Relaxed structures: amorphous SiO2/HfO2 with an oxide layer of 75% Sc and 25% Hg

Each slab has the added oxide between SiO2 below and HfO2 above. Learned potentials melted, quenched and relaxed it. DFT then relaxed only its middle, for up to 12 steps.

A slab (Hf24Hg2O107Sc6Si24), relaxed in r2SCAN:
163
Lattice="10.5 0 0 0 10.5 0 0 0 29" pbc="T T F"
O 4.819 0.511 5.37
O 2.461 5.691 5.534
O 5.513 8.206 5.522
O 1.726 8.403 5.637
O 7.354 10.024 5.638
O 10.147 10.12 5.61
O 2.208 0.648 5.698
O 3.628 3.132 5.724
O 5.112 5.533 5.711
O 7.657 6.452 5.675
O 10.402 6.494 5.904
Si 3.611 1.467 6.047
Si 5.764 9.775 5.965
Si 3.704 4.766 6.137
Si 6.106 6.777 6.114
Si 1.202 9.896 6.117
Si 1.471 6.856 6.172
Si 8.765 9.824 6.455
Si 8.962 6.721 6.646
O 8.879 8.307 7.051
O 8.666 0.412 7.644
O 3.866 1.414 7.647
O 5.441 9.821 7.572
O 6.324 6.992 7.719
O 1.096 9.805 7.721
O 8.414 3.063 7.792
O 3.632 4.993 7.757
O 1.766 6.825 7.781
O 8.94 5.704 7.926
Si 7.987 1.631 8.441
Si 5.03 0.634 8.464
O 6.371 1.542 8.514
Si 3.048 6.274 8.602
Si 8.961 4.293 8.722
O 4.09 7.516 8.8
O 0.04 3.918 9.083
Si 5.595 6.827 9.149
Si 0.845 9.771 9.332
O 5.366 5.301 9.774
O 2.274 5.539 9.829
O 9.792 9.422 9.789
O 4.607 0.303 9.957
O 1.166 0.687 10.051
O 8.217 1.909 10.112
Si 1.238 4.337 10.113
O 8.221 4.521 10.107
O 1.782 8.669 10.067
O 6.54 7.51 10.238
O 2.115 3.005 10.287
O 4.686 2.849 10.71
Si 7.982 3.25 11.078
Si 5.247 4.323 11.095
Si 1.8 1.68 11.151
Si 4.627 1.295 11.254
Si 9.458 9.093 11.359
O 0.521 4.637 11.543
Si 1.597 8.265 11.651
O 7.858 8.884 11.745
O 6.627 3.773 11.784
O 10.474 7.888 11.79
O 3.146 1.173 11.883
O 2.61 7.048 11.94
Si 6.707 7.678 11.853
O 4.494 5.228 12.234
O 5.699 0.739 12.311
O 8.996 3.061 12.31
O 5.147 7.848 12.346
O 9.727 10.372 12.318
O 0.865 2.136 12.415
Si 0.032 3.531 12.607
Si 3.982 6.73 12.709
O 1.858 9.462 12.665
O 7.36 6.518 12.766
Sc 7.892 0.36 13.135
Sc 0.591 10.089 14.045
O 0.143 4.218 14.055
O 7.137 1.838 14.188
O 6.805 9.437 14.19
Sc 5.196 0.244 14.291
O 3.721 6.797 14.296
Hg 6.672 5.655 14.441
O 9.148 10.469 14.82
O 3.613 9.858 15.12
O 4.41 1.901 15.247
O 1.13 8.418 15.229
O 1.091 0.913 15.45
Hg 9.746 3.362 15.56
Sc 6.263 2.486 15.727
Hf 3.163 8.021 15.761
Hf 7.936 9.367 15.831
O 6.114 4.534 16.043
O 9.002 7.677 16.032
Sc 2.912 0.987 16.238
O 6.316 0.426 16.285
O 5.027 7.904 16.557
Hf 0.241 8 16.957
O 8.986 2.355 17.099
Sc 0.062 1.078 17.271
O 2.063 6.76 17.285
O 2.166 9.517 17.424
O 9.814 9.719 17.427
O 1.641 2.291 17.544
O 7.21 6.171 17.884
O 7.316 9.385 17.885
O 6.492 2.605 17.962
Hf 5.828 4.591 18.102
Hf 5.88 0.557 18.218
O 3.955 1.14 18.251
Hf 5.945 7.778 18.269
O 3.922 4.057 18.358
O 4.756 6.317 18.936
O 9.779 7.644 18.938
O 9.465 4.327 19.039
O 4.892 9.374 19.012
Hf 2.683 2.645 19.135
Hf 2.784 6.029 19.075
O 9.59 0.977 19.225
Hf 8.397 2.646 19.166
Hf 2.925 9.7 19.241
Hf 8.763 9.552 19.309
Hf 8.578 6.056 19.368
O 1.898 0.817 19.831
O 7.142 0.774 19.771
O 1.802 4.405 19.77
O 7.017 4.363 19.784
O 2.151 7.863 19.762
O 7.334 7.873 19.88
O 3.13 2.596 21.418
O 8.382 2.596 21.436
O 3.125 6.095 21.417
O 8.377 6.1 21.435
O 3.131 9.609 21.419
O 8.386 9.606 21.436
O 0.6 2.596 21.622
O 5.856 2.599 21.628
O 0.597 6.095 21.618
O 5.852 6.1 21.622
O 0.603 9.598 21.623
O 5.857 9.601 21.627
Hf 1.717 0.848 21.904
Hf 6.971 0.85 21.921
Hf 1.713 4.346 21.901
Hf 6.967 4.349 21.918
Hf 1.712 7.847 21.9
Hf 6.967 7.849 21.919
Hf 4.377 2.598 23.008
Hf 9.634 2.594 23.018
Hf 4.375 6.098 23.006
Hf 9.631 6.094 23.017
Hf 4.379 9.601 23.007
Hf 9.636 9.596 23.019
O 0.283 0.845 23.439
O 5.526 0.848 23.441
O 8.34 0.849 23.397
O 3.086 0.853 23.379
O 0.279 4.345 23.436
O 3.082 4.349 23.375
O 8.336 4.348 23.392
O 5.522 4.351 23.436
O 0.279 7.843 23.434
O 5.522 7.849 23.437
O 8.337 7.849 23.392
O 3.083 7.85 23.369

A slab (Hf24Hg2O107Sc6Si24), relaxed in r2SCAN:
163
Lattice="10.5 0 0 0 10.5 0 0 0 29" pbc="T T F"
O 3.032 5.545 5.336
O 3.666 2.724 5.413
O 1.016 7.548 5.37
O 8.821 7.913 5.637
O 10.329 9.98 5.561
O 4.324 0.111 5.797
O 6.169 8.656 5.761
O 1.853 0.997 5.944
O 6.963 6.157 6.001
Si 2.386 6.914 6.018
O 3.54 8.05 5.998
Si 10.304 8.427 6.039
O 9.912 2.078 6.057
Si 3.625 4.202 6.102
Si 3.38 1.358 6.264
Si 7.364 7.682 6.304
Si 4.714 9.126 6.342
Si 0.332 0.782 6.38
O 7.902 3.769 6.489
O 5.187 4.408 6.47
O 10.488 4.592 6.781
Si 6.7 4.818 6.847
Si 9.413 3.357 6.925
O 2.556 3.998 7.326
O 1.871 6.428 7.502
Si 1.29 4.928 7.737
O 10.494 8.426 7.669
O 3.558 1.579 7.871
O 7.48 7.823 7.904
O 4.841 9.188 7.943
O 0.295 0.471 7.983
O 9.469 2.91 8.485
O 6.757 5.049 8.458
Si 10.331 9.633 8.759
O 4.723 3.605 9.085
O 8.751 9.763 9.111
Si 4.139 2.1 9.256
O 0.991 4.388 9.253
Si 7.686 8.566 9.323
Si 4.965 9.746 9.492
O 5.151 0.873 9.643
Si 9.971 3.928 9.646
O 9.273 5.404 9.619
Si 5.905 4.535 9.703
O 6.365 9.167 9.997
O 0.628 9.315 10.097
O 3.073 2.238 10.443
O 5.304 5.839 10.431
O 8.162 7.549 10.464
O 3.845 9.29 10.584
O 6.854 3.722 10.743
Si 9.155 6.389 10.9
O 9.473 3.282 11.049
O 0.062 7.04 11.367
Si 0.372 8.656 11.569
Si 8.121 3.883 11.761
Si 3.055 2.981 11.874
Si 4.559 5.852 11.876
O 3.443 7.01 11.857
O 3.89 4.374 11.996
Si 3.346 8.622 12.008
O 8.458 5.467 12.063
O 1.504 3.164 12.204
O 1.786 8.894 12.307
O 9.659 9.28 12.389
Hg 5.934 0.352 12.936
O 3.858 1.915 12.891
O 5.606 6.214 13.039
O 7.749 3.142 13.127
O 4.152 9.177 13.313
Hg 1.102 4.25 13.82
Sc 8.8 9.041 14.122
O 6.746 9.283 14.178
Si 3.447 1.82 14.512
Hf 6.719 6.639 14.602
O 8.648 7.096 14.691
O 2.09 1.008 14.776
Si 7.825 3.439 14.762
O 4.694 0.918 15.103
O 3.306 3.315 15.061
O 6.993 4.814 15.13
O 9.354 3.793 15.157
O 7.108 2.163 15.393
Hf 4.617 9.332 15.406
O 10.021 9.768 15.394
O 1.159 5.156 15.596
O 5.645 7.633 15.984
O 2.793 9.004 16.069
Hf 1.145 10.38 16.124
Sc 9.583 5.571 16.216
Hf 2.629 4.186 16.781
Sc 6.063 1.608 16.953
O 5.346 10.067 17.199
O 4.45 2.987 17.425
O 3.433 5.8 17.422
O 0.661 1.283 17.485
O 8.043 6.837 17.522
O 8.659 4.402 17.641
O 0.443 6.629 17.581
Sc 2.369 7.668 17.806
O 7.954 1.693 17.92
O 0.918 9.238 17.887
O 7.994 9.381 17.908
O 0.984 3.935 17.962
Hf 6.394 8.071 17.956
Hf 9.73 2.702 18.195
Sc 9.599 8.079 18.314
O 4.301 8.11 18.467
O 3.019 1.166 19.167
O 5.782 1.192 19.185
O 6.179 6.52 19.246
Hf 7.871 5.369 19.259
Hf 4.383 10.053 19.297
Hf 1.014 0.18 19.374
Hf 7.958 0.252 19.374
Hf 4.431 2.735 19.375
Hf 0.701 5.463 19.372
Sc 4.166 6.015 19.507
O 2.265 6.701 19.589
O 9.784 1.353 19.677
O 9.493 6.562 19.692
O 6.078 3.96 19.823
O 2.967 4.104 19.803
O 6.268 9.271 19.82
O 9.634 3.989 19.869
O 2.556 9.341 19.908
O 9.696 9.398 19.862
O 0.908 0.021 21.496
O 4.415 0.023 21.491
O 7.918 0.017 21.5
O 0.904 5.268 21.496
O 4.414 5.268 21.492
O 7.91 5.267 21.496
O 0.908 2.744 21.684
O 4.411 2.746 21.685
O 7.909 2.739 21.685
O 0.913 7.996 21.687
O 4.417 7.998 21.675
O 7.919 7.993 21.687
Hf 2.659 3.864 21.977
Hf 6.163 3.864 21.979
Hf 9.658 3.862 21.977
Hf 2.666 9.115 21.974
Hf 6.169 9.115 21.974
Hf 9.665 9.116 21.985
Hf 0.911 1.279 23.076
Hf 4.413 1.28 23.074
Hf 7.911 1.279 23.08
Hf 0.909 6.53 23.076
Hf 4.412 6.533 23.069
Hf 7.912 6.528 23.078
O 2.66 5.243 23.442
O 6.163 5.242 23.448
O 9.66 5.239 23.448
O 2.667 10.491 23.441
O 6.163 10.492 23.443
O 2.66 2.432 23.505
O 6.16 2.433 23.509
O 9.659 2.431 23.505
O 2.666 7.682 23.499
O 6.16 7.683 23.499
O 9.662 7.681 23.512
O 9.666 10.49 23.456

A slab (Hf24Hg2O107Sc6Si24), relaxed in r2SCAN:
163
Lattice="10.5 0 0 0 10.5 0 0 0 29" pbc="T T F"
O 9.397 2.346 5.343
O 0.727 4.237 5.377
O 8.346 4.826 5.35
Si 9.644 3.925 5.745
O 1.41 1.772 5.813
O 10.32 10.194 5.834
O 3.377 3.662 6.021
O 6.551 6.678 5.957
Si 10.37 1.303 6.129
Si 1.814 3.294 6.223
O 2.364 9.515 6.338
Si 7.235 5.285 6.467
O 6.019 4.172 6.612
O 4.699 8.564 6.562
Si 0.819 9.331 6.789
O 4.219 6.012 6.882
Si 5.361 7.169 6.949
Si 4.443 4.417 7.004
O 0.429 7.787 7.117
O 9.6 4.135 7.332
Si 3.451 9.07 7.466
O 9.992 1.498 7.711
O 1.483 3.366 7.821
O 7.773 5.666 7.976
O 2.749 7.837 8.304
O 0.869 9.965 8.289
O 4.112 3.984 8.529
Si 0.24 4.218 8.45
Si 1.226 7.245 8.466
O 5.928 7.349 8.477
O 4.053 10.207 8.469
O 0.948 5.666 8.562
Si 10.428 0.563 8.964
Si 7.23 6.665 9.142
O 8.378 7.74 9.491
O 3.503 1.734 9.729
O 9.224 10.316 9.694
Si 4.508 0.47 9.787
O 10.009 3.896 9.832
O 0.746 7.882 9.84
O 5.997 1.107 9.852
O 0.821 1.442 9.962
Si 3.907 3.272 9.967
O 6.665 5.9 10.465
Si 8.6 9.029 10.487
O 5.249 3.32 10.889
O 2.45 3.591 10.858
O 7.935 2.75 11.032
Si 6.419 2.119 11.121
O 7.205 9.487 11.055
Si 1.384 2.274 11.194
O 4.131 10.137 11.183
Si 9.297 3.648 11.293
O 4.088 5.979 11.442
Si 0.664 8.012 11.43
Si 5.66 6.182 11.708
O 9.661 8.573 11.656
O 1.774 9.11 11.941
O 0.118 2.868 12.011
O 0.949 6.566 12.067
O 2.195 1.246 12.155
O 9.048 4.936 12.175
Si 2.86 10.247 12.215
Sc 2.485 5.246 12.356
O 6.005 7.596 12.433
O 6.168 1.297 12.466
Sc 6.328 9.8 12.722
O 6.102 5.214 13.034
O 3.679 4.315 13.697
Sc 9.999 5.877 13.68
O 8.069 9.859 13.733
O 3.415 10.208 13.771
O 1.34 5.178 14.11
Si 5.167 4.505 14.184
Sc 6.532 7.066 14.312
O 10.38 7.694 14.386
O 9.651 1.512 14.542
O 5.673 8.769 14.722
Hg 2.297 1.129 14.796
O 5.722 3.12 14.769
Si 8.632 0.261 14.869
O 8.196 6.274 15.026
O 9.572 4.148 15.143
O 5.311 5.673 15.395
Si 10.18 2.702 15.522
O 1.297 2.611 15.691
Sc 4.041 9.078 15.715
O 7.485 0.946 15.837
Hg 2.304 5.08 15.84
O 2.037 9.001 15.945
Hf 0.235 8.342 16.112
O 9.44 9.986 16.123
Hf 5.786 1.996 16.336
O 4.606 0.316 16.633
Hf 8.569 5.2 16.621
O 10.306 6.278 16.928
O 9.605 2.585 17.074
O 6.813 4.122 17.2
O 4.288 7.647 17.268
O 3.431 5.098 17.545
Hf 5.371 5.816 17.522
O 4.119 2.53 17.601
O 7.178 6.815 17.596
Hf 8.659 0.732 17.754
O 6.835 1.662 18.047
O 0.19 8.308 18.24
O 0.065 0.797 18.543
Hf 4.185 0.665 18.662
O 9.21 4.609 18.723
O 8.24 9.702 18.832
Hf 0.093 6.303 18.926
Hf 0.083 2.897 19.038
O 1.346 4.517 18.981
O 2.639 9.892 18.975
Hf 3.376 3.723 19.1
Hf 3.676 8.14 19.124
O 5.302 9.581 19.076
Hf 6.935 3.288 19.188
O 5.303 4.563 19.219
Hf 7.154 8.14 19.172
Sc 0.636 9.681 19.471
O 2.084 2.122 19.607
O 8.734 2.129 19.659
O 1.947 7.138 19.698
O 5.359 7.083 19.66
O 5.228 2.038 19.795
O 8.845 7.104 19.757
O 0.118 3.235 21.313
O 3.624 3.231 21.311
O 7.124 3.233 21.312
O 0.117 8.487 21.326
O 3.623 8.483 21.323
O 7.125 8.485 21.325
O 0.125 0.707 21.512
O 3.625 0.705 21.509
O 7.127 0.705 21.512
O 0.126 5.96 21.519
O 3.626 5.958 21.515
O 7.128 5.958 21.517
Hf 1.875 1.821 21.794
Hf 5.377 1.82 21.794
Hf 8.875 1.823 21.797
Hf 1.876 7.073 21.808
Hf 5.378 7.072 21.808
Hf 8.876 7.076 21.812
Hf 0.126 4.484 22.901
Hf 3.626 4.482 22.897
Hf 7.127 4.482 22.9
Hf 0.125 9.74 22.907
Hf 3.626 9.738 22.904
Hf 7.126 9.738 22.906
O 1.877 0.385 23.325
O 5.375 0.385 23.326
O 8.876 0.387 23.328
O 1.875 3.19 23.265
O 5.376 3.189 23.267
O 8.874 3.19 23.272
O 1.879 5.63 23.331
O 5.376 5.629 23.33
O 8.877 5.631 23.332
O 1.873 8.444 23.279
O 5.375 8.443 23.28
O 8.873 8.444 23.287

A slab (Hf24Hg2O107Sc6Si24), relaxed in r2SCAN:
163
Lattice="10.5 0 0 0 10.5 0 0 0 29" pbc="T T F"
O 9.19 0.723 5.377
O 6.332 1.3 5.357
O 3.861 0.31 5.52
O 1.359 10.039 5.603
O 3.289 8.157 5.784
O 3.444 5.372 5.936
Si 7.74 1.018 6.131
Si 10.483 0.13 6.248
Si 4.929 1.329 6.21
Si 2.856 9.693 6.166
O 4.402 2.863 6.29
Si 3.821 6.833 6.563
O 5.456 6.79 6.58
O 7.414 4.981 6.85
O 1.947 3.514 6.936
Si 3.469 4.04 6.886
O 8.003 7.577 6.946
O 7.447 10.14 6.913
O 0.426 1.409 7.119
O 7.867 2.301 7.118
O 9.841 3.925 7.084
O 9.927 9.384 7.122
Si 6.879 6.454 7.275
Si 0.567 2.962 7.51
Si 8.284 3.799 7.545
Si 8.409 9.022 7.551
O 5.157 0.792 7.744
O 3.045 9.826 7.796
O 3.082 6.84 8.041
O 3.98 4.497 8.391
O 5.314 8.679 8.564
Si 4.472 10.071 8.57
O 6.716 6.516 8.894
O 0.556 2.949 9.128
O 8.104 3.951 9.137
O 8.279 9.181 9.143
Si 3.354 5.78 9.214
Si 5.651 7.494 9.648
O 2.01 5.426 9.943
O 4.374 0.073 10.103
O 2.293 1.555 10.088
O 4.427 6.586 10.16
O 9.412 1.851 10.394
Si 0.669 1.826 10.457
Si 8.491 3.137 10.489
Si 8.062 8.63 10.648
Si 3.603 1.251 10.927
O 6.502 8.117 10.893
O 0.503 0.26 11.126
O 4.528 2.614 11.105
Sc 0.727 4.701 11.122
O 8.905 7.353 11.099
O 7.167 2.464 11.264
O 9.096 4.368 11.392
O 6.136 4.838 11.648
O 8.351 9.967 11.6
O 0.902 2.84 11.76
Si 5.82 3.3 11.757
Sc 7.833 5.888 11.931
Si 9.867 10.367 12.175
O 3.37 0.708 12.464
O 5.827 10.369 12.606
O 1.699 5.228 12.72
Sc 7.293 0.957 12.995
O 10.206 9.014 12.984
O 3.768 8.634 13.12
O 9.416 1.069 13.237
Si 4.361 10.133 13.202
O 5.96 2.779 13.381
O 8.149 5.644 13.851
Hg 0.25 2.644 13.99
O 4.005 4.299 13.952
Si 2.496 4.913 14.025
Hg 1.006 9.14 14.396
Si 5.176 3.448 14.662
O 4.439 10.338 14.848
O 2.575 6.295 14.913
Sc 3.814 8.031 14.942
O 7.063 0.713 15.052
O 1.617 3.984 15.087
O 5.691 7.867 15.501
O 6.171 4.321 15.646
Hf 8.059 5.367 15.713
O 4.69 2.388 15.786
O 2.343 9.088 15.822
O 8.986 2.538 15.968
Si 8.145 1.167 16.194
O 9.905 5.032 16.265
O 8.134 7.304 16.43
Hf 5.284 0.504 16.526
Hf 1.363 5.755 16.523
O 9.12 10.396 16.494
Si 6.579 7.779 16.793
O 0.44 7.453 16.974
O 6.979 1.601 17.334
O 3.02 6.743 17.464
Hf 9.486 8.758 17.599
O 6.816 9.223 17.552
O 0.737 1.895 17.709
Hf 5.748 3.516 17.671
Sc 9.673 3.481 17.713
Sc 2.236 8.586 17.744
O 4.131 9.742 17.692
O 7.698 4.404 17.752
O 6.087 6.579 17.77
O 3.904 4.302 17.853
O 1.17 4.338 17.976
O 4.545 1.811 18.181
Hf 2.64 2.639 18.203
O 0.609 9.46 18.509
Hf 4.164 6.261 19.128
O 8.564 7.753 19.207
O 8.953 10.365 19.216
O 2.362 0.73 19.343
Hf 0.287 0.839 19.342
Hf 7.517 5.883 19.314
O 9.45 5.244 19.446
O 5.81 4.715 19.51
Hf 7.278 9.435 19.588
O 3.09 8.28 19.677
Hf 3.964 10.141 19.678
O 9.763 2.606 19.815
Hf 0.816 4.748 19.947
O 2.428 5.769 19.878
O 5.833 0.104 19.967
O 2.196 3.105 20.022
O 5.957 7.666 19.991
O 0.646 1.12 21.547
O 4.142 1.121 21.549
O 7.644 1.12 21.548
O 0.646 6.371 21.552
O 4.143 6.37 21.553
O 7.641 6.372 21.552
O 0.643 3.642 21.74
O 4.144 3.642 21.745
O 7.644 3.642 21.743
O 0.643 8.892 21.743
O 4.146 8.895 21.742
O 7.643 8.892 21.746
Hf 2.393 2.524 22.033
Hf 5.893 2.525 22.033
Hf 9.393 2.524 22.033
Hf 2.394 7.775 22.036
Hf 5.892 7.773 22.039
Hf 9.393 7.774 22.037
Hf 0.644 5.108 23.131
Hf 4.143 5.108 23.134
Hf 7.644 5.108 23.132
Hf 0.644 10.359 23.129
Hf 4.145 10.359 23.13
Hf 7.644 10.358 23.131
O 2.392 1.148 23.505
O 5.894 1.142 23.5
O 9.393 1.144 23.502
O 2.393 6.399 23.508
O 5.89 6.394 23.508
O 9.394 6.395 23.506
O 2.391 3.957 23.559
O 5.894 3.953 23.562
O 9.394 3.955 23.56
O 2.395 9.208 23.558
O 5.893 9.202 23.567
O 9.394 9.204 23.563

A slab (Hf24Hg2O107Sc6Si24), relaxed in r2SCAN:
163
Lattice="10.5 0 0 0 10.5 0 0 0 29" pbc="T T F"
O 3.067 4.83 5.391
O 5.625 4.54 5.51
O 4.667 7.1 5.459
O 2.52 8.545 5.586
O 5.421 1.825 5.771
O 1.335 2.779 5.8
O 0.708 10.421 5.843
Si 4.436 5.567 5.904
O 0.04 7.7 5.92
O 4.965 9.688 5.903
O 9.241 5.176 6.031
Si 4.02 8.399 6.195
O 3.071 0.876 6.292
O 7.597 3.036 6.269
Si 1.106 8.886 6.303
Si 1.522 1.25 6.406
Si 5.995 3.208 6.375
Si 2.011 4.146 6.432
Si 4.64 0.647 6.537
Si 10.241 6.297 6.698
O 1.077 5.396 6.886
Si 8.636 4.002 7
O 4.352 5.691 7.525
O 9.753 3.099 7.741
O 2.792 3.655 7.786
O 3.855 8.33 7.825
O 5.402 3.393 7.9
O 1.316 8.785 7.93
O 1.115 1.322 7.951
O 5.012 0.699 8.121
O 9.558 6.74 8.118
O 7.817 4.798 8.156
Si 4.153 4.334 8.384
Si 10.461 2.067 8.759
Si 2.661 8.774 8.847
Si 8.626 5.834 9.086
O 9.633 0.781 9.286
Si 4.114 0.916 9.524
O 3.058 10.191 9.502
O 3.126 2.201 9.86
O 4.248 4.695 9.914
O 7.425 6.486 9.982
O 0.539 2.621 10.14
O 9.725 5.119 10.071
O 2.518 7.793 10.109
O 7.502 1.201 10.436
Si 8.924 0.496 10.691
O 5.022 0.963 10.846
O 5.024 7.467 10.765
Si 1.966 2.672 10.895
O 8.695 9.388 10.921
Si 6.413 6.717 11.218
O 1.773 4.294 11.257
Si 3.571 7.931 11.335
Si 0.117 4.85 11.412
Si 6.415 1.146 11.648
Sc 3.978 4.929 11.777
O 0.423 6.326 12.041
O 9.541 0.976 12.151
O 3.549 9.236 12.211
O 2.109 1.835 12.306
O 5.925 5.55 12.261
O 7.219 7.643 12.269
Si 7.836 9.123 12.275
O 9.803 3.936 12.424
O 3.033 6.747 12.371
O 6.635 10.201 12.423
O 6.826 2.356 12.61
O 4.205 3.291 12.669
Si 1.545 6.594 13.168
Sc 8.644 2.608 13.306
Si 3.332 2.177 13.382
O 8.743 9.119 13.599
O 4.232 0.956 13.925
Sc 10.258 0.043 13.959
O 1.164 7.886 14.016
O 1.956 5.328 14.054
Sc 3.683 9.614 14.099
Hg 6.121 6.608 14.336
O 10.474 1.916 14.816
O 2.763 2.81 14.812
O 1.718 10.339 14.786
O 8.257 0.953 14.908
O 5.718 8.732 14.877
O 8.416 3.685 15.118
Sc 7.893 9.586 15.421
O 5.825 4.145 15.548
Hg 0.795 4.687 15.545
O 3.238 8.498 15.829
O 9.911 9.457 15.774
Sc 1.602 1.452 15.916
Hf 1.158 8.48 15.973
Si 7.329 4.37 16.107
Hf 4.176 3.273 16.298
Hf 9.113 2.09 16.424
O 7.482 5.977 16.355
Hf 4.977 8.556 16.821
O 0.515 6.82 16.93
O 3.274 1.578 17.022
O 3.222 4.72 17.04
O -0.001 3.715 17.13
O 7.139 8.741 17.127
O 0.206 1.104 17.416
O 7.632 3.526 17.488
O 5.055 6.715 17.453
O 7.821 0.959 17.623
O 4.568 10.038 17.976
O 1.39 8.975 18.055
O 4.891 3.047 18.323
Hf 6.772 6.56 18.378
Hf 0.43 7.253 18.821
Hf 4.01 1.17 18.867
Hf 3.741 4.732 19
O 9.46 8.734 18.984
Hf 7.596 9.674 18.982
Hf 0.403 10.431 18.998
Hf 0.41 4.096 19.123
Hf 7.585 2.307 19.18
O 2.299 3.366 19.288
O 9.617 5.842 19.401
O 6.414 8.148 19.404
O 9.363 3.023 19.522
O 2.034 5.997 19.467
O 2.206 0.622 19.611
O 6.049 0.883 19.62
O 5.699 5.431 19.573
O 9.015 0.616 19.687
O 0.514 4.517 21.237
O 4.011 4.515 21.238
O 7.511 4.516 21.236
O 0.513 9.767 21.235
O 4.011 9.765 21.236
O 7.513 9.766 21.233
O 0.514 1.794 21.43
O 4.013 1.793 21.43
O 7.512 1.792 21.429
O 0.513 7.043 21.43
O 4.013 7.041 21.433
O 7.514 7.042 21.429
Hf 2.262 0.68 21.72
Hf 5.762 0.68 21.719
Hf 9.263 0.68 21.718
Hf 2.262 5.929 21.722
Hf 5.763 5.929 21.721
Hf 9.263 5.929 21.721
Hf 0.514 3.265 22.819
Hf 4.013 3.264 22.821
Hf 7.513 3.264 22.82
Hf 0.513 8.516 22.82
Hf 4.014 8.515 22.82
Hf 7.514 8.515 22.817
O 2.264 2.118 23.244
O 5.763 2.119 23.244
O 9.262 2.118 23.243
O 2.26 4.56 23.196
O 5.762 4.561 23.195
O 9.263 4.558 23.193
O 2.263 7.368 23.245
O 5.764 7.37 23.243
O 9.263 7.368 23.245
O 2.261 9.81 23.194
O 5.764 9.81 23.193
O 9.261 9.809 23.19

A slab (Hf24Hg2O107Sc6Si24), relaxed in r2SCAN:
163
Lattice="10.5 0 0 0 10.5 0 0 0 29" pbc="T T F"
O 4.816 9.271 5.315
O 5.303 1.534 5.442
O 2.946 6.941 5.538
O 7.318 10.379 5.527
O 1.127 8.597 5.629
O 5.71 4.229 5.742
Si 5.718 0.02 5.889
O 1.994 0.681 5.959
O 5.503 6.865 6.023
Si 4.252 7.87 6.031
O 0.053 6.23 6.106
O 7.854 5.862 6.241
Si 1.434 7.113 6.224
O 9.991 10.393 6.232
Si 5.011 2.874 6.324
O 3.381 3.003 6.29
O 0.699 2.908 6.399
Si 8.499 0.38 6.538
O 8.59 2.023 6.516
Si 6.28 5.552 6.53
Si 1.025 9.971 6.458
Si 2.096 2.129 6.715
Si 9.253 5.872 7.074
Si 9.8 2.844 7.246
O 5.594 0.103 7.512
O 3.852 8.416 7.498
O 9.397 4.352 7.612
O 1.685 7.072 7.844
O 5.571 2.79 7.868
O 1.512 9.627 7.988
O 8.112 10.235 7.982
O 6.005 5.307 8.131
O 2.183 1.842 8.319
O 9.069 6.907 8.337
Si 2.499 8.381 8.38
O 10.091 1.973 8.582
Si 6.66 10.375 8.694
Si 5.738 3.947 9.007
Si 0.986 2.116 9.406
O 6.205 8.966 9.414
O 4.359 4.201 9.816
O 6.947 0.848 9.963
O 6.997 3.736 9.986
Si 9.278 6.842 9.971
O 2.659 8.488 9.958
O 0.852 3.587 10.058
O 0.161 7.622 10.383
O 1.045 1.047 10.624
O 9.519 5.386 10.567
O 7.92 7.439 10.677
Si 6.537 8.288 10.849
Si 10.182 4.031 11.143
Si 1.534 8.117 11.078
O 8.969 2.948 11.219
O 9.207 0.017 11.389
Si 7.635 0.395 11.377
Si 4.237 3.925 11.408
O 5.229 7.532 11.469
Si 7.352 3.342 11.584
Si 0.259 0.243 11.774
O 3.057 2.944 11.77
O 5.627 3.254 11.88
O 6.87 9.535 11.885
O 2.456 7.192 12.03
O 1.05 9.352 11.997
O 4.134 5.286 12.277
O 7.269 1.625 12.376
Si 4.02 6.875 12.371
O 0.43 4.093 12.567
O 7.621 4.486 12.736
Sc 1.716 2.728 13.147
O 0.459 0.993 13.215
Hg 5.241 1.56 13.281
O 4.203 7.301 13.937
O 3.401 1.709 14.182
Sc 7.374 4.656 14.609
O 6.995 6.862 14.734
O 6.597 2.876 14.83
Hg 8.277 8.315 15.096
Sc 0.32 0.589 15.227
O 1.086 2.82 15.162
Hf 5.181 6.943 15.561
O 9.311 1.909 15.73
O 9.226 4.499 15.803
O 9.293 9.837 15.816
Si 10.228 3.235 15.92
O 5.467 5.06 15.886
Sc 3.72 1.253 16.023
Sc 7.284 1.63 16.027
O 2.076 10.467 16.027
O 5.584 0.371 16.122
O 4.649 8.084 17.143
O 3.614 2.907 17.453
O 7.192 3.156 17.536
O 0.273 3.293 17.518
O 0.209 0.624 17.747
O 0.29 8.555 17.744
O 7.399 8.554 17.661
O 3.748 5.601 17.795
O 0.436 5.748 17.824
O 7.284 5.771 17.803
O 7.462 0.566 17.865
Hf 5.624 4.517 17.9
Hf 5.707 9.786 17.94
O 3.785 0.219 17.983
Sc 9.025 4.651 18.031
Hf 1.858 9.878 17.967
Hf 2.056 4.505 18.135
Hf 9.102 9.718 18.079
Hf 0.368 7.147 19.248
Hf 3.964 7.116 19.212
O 2.308 8.256 19.154
Hf 3.791 1.84 19.267
Hf 0.212 1.957 19.295
Hf 7.282 1.987 19.303
Hf 7.346 7.184 19.275
O 5.46 3.065 19.392
O 9.022 3.103 19.421
O 2.011 3.068 19.505
O 5.574 8.336 19.504
O 9.085 8.316 19.547
O 1.949 0.549 19.694
O 5.617 0.559 19.679
O 5.583 5.755 19.673
O 9.097 5.843 19.709
O 9.117 0.547 19.752
O 2.102 5.776 19.756
O 0.327 1.695 21.385
O 3.826 1.7 21.378
O 7.322 1.696 21.38
O 0.323 6.945 21.389
O 3.828 6.949 21.386
O 7.324 6.946 21.389
O 0.327 4.419 21.58
O 3.821 4.423 21.581
O 7.322 4.422 21.58
O 0.323 9.67 21.576
O 3.822 9.674 21.584
O 7.325 9.668 21.579
Hf 2.073 0.286 21.865
Hf 5.575 0.283 21.867
Hf 9.073 0.285 21.866
Hf 2.074 5.534 21.873
Hf 5.573 5.536 21.874
Hf 9.076 5.535 21.871
Hf 0.324 2.949 22.967
Hf 3.823 2.947 22.966
Hf 7.322 2.948 22.964
Hf 0.324 8.202 22.968
Hf 3.823 8.2 22.97
Hf 7.325 8.197 22.971
O 2.081 1.653 23.339
O 5.575 1.653 23.338
O 9.067 1.657 23.336
O 2.08 6.906 23.343
O 5.574 6.903 23.348
O 9.076 6.905 23.344
O 2.072 4.093 23.399
O 5.57 4.094 23.394
O 9.075 4.096 23.391
O 2.069 9.347 23.393
O 5.575 9.343 23.392
O 9.075 9.347 23.392
